Relaxed surfaces of CeMgZr3N6 (Cmc21)

Miller indices refer to the conventional cell with roughly a = 3.2 Å, b = 10.7 Å, c = 16.1 Å. A slab's termination, or an adsorbate's site, needn't be the most stable one. Unless it was free, the lattice is the bulk crystal's, which may come from another functional.

A (130) slab (10 Ce, 10 Mg, 60 N and 30 Zr atoms), relaxed in r2SCAN:
110
Lattice="7.2049 0 0 0 16.1104 0 0 0 27.8258" pbc="T T F"
N 6.339 12.058 7.823
Ce 4.231 11.777 7.971
N 1.99 13.594 8.376
N 2.105 10.701 8.512
Zr 7.106 13.968 8.514
Zr 7.199 10.173 8.629
N 5.06 9.545 8.823
N 4.99 14.791 8.859
Zr 2.877 15.35 8.99
N 0.555 8.043 9.104
Mg 2.764 8.856 9.12
N 0.729 16.088 9.223
Zr 5.64 7.431 9.427
Mg 5.665 0.596 9.493
N 3.463 1.42 9.474
N 3.456 6.91 9.636
Zr 1.385 2.029 9.839
Zr 1.384 6.105 9.829
N 6.37 2.486 10.037
Ce 4.489 3.567 9.964
N 6.466 5.582 10.041
N 2.215 4.038 10.221
N 4.271 12.077 10.175
Ce 1.966 12.098 10.28
N 7.097 13.556 10.55
N 7.109 10.665 10.653
Zr 4.97 13.966 10.849
Zr 4.939 10.204 10.905
N 2.852 14.781 11.06
N 2.902 9.463 11.266
Zr 0.664 15.412 11.32
N 5.631 8.01 11.433
Mg 0.636 8.823 11.37
N 5.802 16.039 11.627
Mg 3.545 0.75 11.738
Zr 3.519 7.376 11.739
N 1.352 1.409 11.796
N 1.361 6.682 11.863
Zr 6.382 5.856 12.112
Zr 6.43 2.147 12.196
N 4.317 2.655 12.247
N 4.298 5.526 12.492
Ce 2.342 4 12.577
N 2.032 12.112 12.636
N 0.042 4.03 12.815
Ce 6.98 11.986 12.758
N 4.926 13.554 13.028
N 4.954 10.685 13.102
Zr 2.795 10.188 13.251
Zr 2.801 14.011 13.259
N 0.685 14.815 13.487
N 0.706 9.454 13.562
Mg 5.683 8.813 13.736
Zr 5.735 15.413 13.689
N 3.454 8.043 13.902
N 3.62 16.098 13.924
Mg 1.391 0.758 14.09
Zr 1.339 7.358 14.137
N 6.368 1.399 14.264
N 6.389 6.76 14.339
Zr 4.279 2.132 14.575
Zr 4.273 5.956 14.567
N 2.12 2.63 14.724
N 2.148 5.499 14.798
N 7.032 12.085 15.011
Ce 0.094 3.931 15.068
N 5.042 4.057 15.19
Ce 4.731 12.055 15.248
N 2.776 13.581 15.334
Zr 0.644 10.203 15.63
N 2.757 10.71 15.579
Zr 0.692 13.912 15.714
N 5.722 9.464 16.03
N 5.713 14.737 15.963
Mg 3.529 8.805 16.088
Zr 3.555 15.432 16.087
N 1.272 7.983 16.198
N 1.443 16.065 16.393
Mg 6.438 0.768 16.456
Zr 6.41 7.357 16.506
N 4.172 1.408 16.56
N 4.222 6.726 16.765
Zr 2.135 2.149 16.921
Zr 2.103 5.91 16.977
N 7.17 2.61 17.173
N 7.182 5.5 17.276
Ce 5.108 4.043 17.546
N 4.859 12.094 17.605
N 2.803 4.022 17.651
N 0.704 10.541 17.789
N 0.608 13.637 17.785
Ce 2.584 11.622 17.862
Zr 5.689 10.084 17.986
Zr 5.69 14.16 17.997
N 3.618 14.965 18.19
Mg 1.408 8.651 18.332
N 3.611 9.475 18.351
Zr 1.434 15.486 18.399
N 6.345 8.033 18.603
Mg 4.31 0.8 18.706
N 6.519 16.098 18.721
Zr 4.197 7.295 18.835
N 2.013 1.49 19.003
N 2.084 6.736 18.967
Zr 7.079 2.118 19.197
N 4.969 2.645 19.314
Zr 7.173 5.913 19.312
N 5.084 5.539 19.449
Ce 2.843 3.722 19.855
N 0.735 4.003 20.003

A (001) slab (2 Ce, 2 Mg, 12 N and 6 Zr atoms), relaxed in r2SCAN with the first 8 atoms held:
22
Lattice="3.2319 0 0 1.6159 5.33 0 0 0 30.2226" pbc="T T F"
Zr 3.232 1.015 12.457
N 3.232 4.851 12.961
Ce 1.616 3.606 14.282
N 3.232 1.993 14.377
N 3.232 4.943 15.845
Zr 3.232 1.014 16.288
N 1.616 2.407 17.071
Zr 3.232 3.883 17.711
N 1.616 0.294 7.946
Zr 1.616 4.474 8.455
N 3.232 2.945 9.147
Zr 1.616 1.541 9.598
N 3.232 0.087 10.346
Mg 3.232 3.855 11.135
N 1.616 2.317 11.802
N 1.616 5.235 18.401
Mg 1.616 1.455 19.121
N 3.232 2.996 19.84
Zr 1.616 4.344 20.517
N 1.616 0.495 21.053
Ce 3.232 1.879 22.127
N 1.616 3.268 22.34
